CuAl3Sb2Te2 (P-4m2)

CuAl3Sb2Te2 was modelled from CuIn3Sb2Te2 (P-4m2; itself a constructed crystal) by replacing In by Al.

r2SCAN: meta-GGA DFT, gave the structure
HSE06: hybrid DFT, relaxed for itself
PBEsol: plane-wave DFT, relaxed for itself
r2SCAN+SOC: meta-GGA DFT, at the r2SCAN geometry

Computing times, on virtual CPUs of a shared AMD EPYC server
Method | k-points | One run
r2SCAN | 6×6×2 | 42 s on 1 CPU
PBEsol | 6×6×2 | 34 s on 1 CPU
r2SCAN+SOC | 6×6×2 | 84 s on 8 CPUs
HSE06 | 6×6×2 | 90 s on 2 CPUs
HISS | 6×6×2 | 88 s on 2 CPUs
One run is the wall time to compute the 8-atom cell from scratch, at fixed geometry with those k-points, plus any analysis of its bands, orbitals and charges, which differs between methods.

Band gap (eV): r2SCAN gives 1.19, HSE06 gives 1.64, PBEsol gives 0.82, r2SCAN+SOC gives 1.05
Formation energy (eV/atom): r2SCAN gives −0.339, HSE06 gives −0.390, PBEsol gives −0.196
Volume per atom (Å³): r2SCAN gives 28.44, HSE06 gives 28.51, PBEsol gives 28.01
Bulk modulus (GPa): PBEsol gives 56
Harmonic-mean hole mass (m_e): r2SCAN gives 0.29, HSE06 gives 0.27, PBEsol gives 0.22
Shear modulus (GPa): PBEsol gives 27
Debye temperature from elasticity (K): PBEsol gives 260

In r2SCAN the gap is nearly direct; the valence edge is mainly Te p, Cu d and Sb p; the conduction edge is mainly Al s and Al p.

At 0 K, r2SCAN finds no imaginary vibration at the zone centre.

{"space_group": "P-4m2 (No. 115)", "abc_angstrom": [4.318, 4.318, 12.202], "angles": [90, 90, 90], "sites": [["Cu", "1a", 0, 0, 0], ["Al", "1d", 0, 0, 0.5], ["Al", "2f", 0.5, 0.5, 0.2454], ["Sb", "2g", 0, 0.5, 0.3721], ["Te", "2g", 0.5, 0, 0.1165]]}

Cu has 4 Te at 2.58 Å.